Relaxed point defects in MgAs4Nb8C6 (P2/m)

Each is one defect in a periodic cell, named by the atoms that it adds and removes. Nearby atoms may have rearranged, and its site needn't be the most stable one. Unless it was free, the lattice is the bulk crystal's, which may come from another functional.

One interstitial He atom (As16C24HeMg4Nb32), relaxed in r2SCAN with the lattice free:
77
Lattice="-3.7563 0 -15.3238 9.3406 6.4862 15.3366 9.3406 -6.4862 15.3366" pbc="T T T"
Nb -1.818 -0.014 -11.42
C -0.913 -1.63 -10.231
C -0.915 1.612 -10.23
Nb 0.019 -0.008 -8.932
C -1.842 -0.008 -7.65
C -0.003 -0.009 -5.064
Nb 0.943 1.617 -3.954
Nb 0.945 -1.63 -3.942
As 1.805 0.038 -2.016
He 2.827 -1.63 0.018
Mg 5.581 3.229 0.025
As 6.545 -4.883 2.043
As 6.533 -1.63 2.042
As 6.545 1.622 2.043
As 3.804 3.238 2.048
As 3.848 -3.299 2.052
As 3.848 0.038 2.052
As 6.494 4.856 2.055
Nb 7.518 -3.254 3.923
Nb 7.518 -0.006 3.923
Nb 7.522 3.24 3.916
Nb 4.709 -1.63 3.977
Nb 4.711 1.617 3.989
C 5.657 -3.251 5.1
C 8.417 -1.63 5.107
C 5.657 -0.009 5.1
C 8.425 1.614 5.106
C 5.663 3.239 5.102
Nb 6.574 -4.876 6.387
Nb 9.359 -3.252 6.41
Nb 6.565 -1.63 6.389
Nb 9.359 -0.008 6.41
Nb 6.574 1.615 6.387
Nb 9.36 3.233 6.405
Nb 6.573 4.856 6.389
C 7.496 -3.252 7.686
C 4.705 -1.63 7.68
C 7.496 -0.008 7.686
C 4.705 1.612 7.68
C 7.498 3.234 7.686
Nb 8.42 -4.871 8.986
Nb 5.635 -3.253 8.968
Nb 8.421 -1.63 8.983
Nb 5.635 -0.008 8.968
Nb 8.42 1.61 8.986
Nb 5.635 3.234 8.962
Nb 8.429 4.856 8.983
C 9.332 -3.247 10.27
C 6.567 -1.63 10.267
C 9.332 -0.013 10.27
C 6.569 1.612 10.266
C 9.337 3.235 10.272
Nb 10.285 -1.63 11.381
Nb 10.283 1.608 11.383
Nb 7.476 3.232 11.449
Nb 7.472 -3.246 11.456
Nb 7.472 -0.014 11.456
As 8.45 -4.864 13.329
As 11.191 -3.248 13.325
As 8.501 -1.63 13.318
As 11.191 -0.013 13.325
As 8.45 1.603 13.329
As 11.146 3.187 13.321
As 8.461 4.856 13.33
Mg 9.413 -3.257 15.348
Mg 9.413 -0.003 15.348
Mg 14.922 -0.003 15.361
As 13.144 -0.013 17.384
Nb 14.05 -1.63 19.328
Nb 14.052 1.608 19.326
C 15.003 -0.013 20.439
C 14.046 -1.63 23.016
C 14.046 1.614 23.016
Nb 14.976 -0.008 24.299
C 15.918 -1.63 25.602
C 15.91 1.614 25.603
Nb 16.816 -0.006 26.786
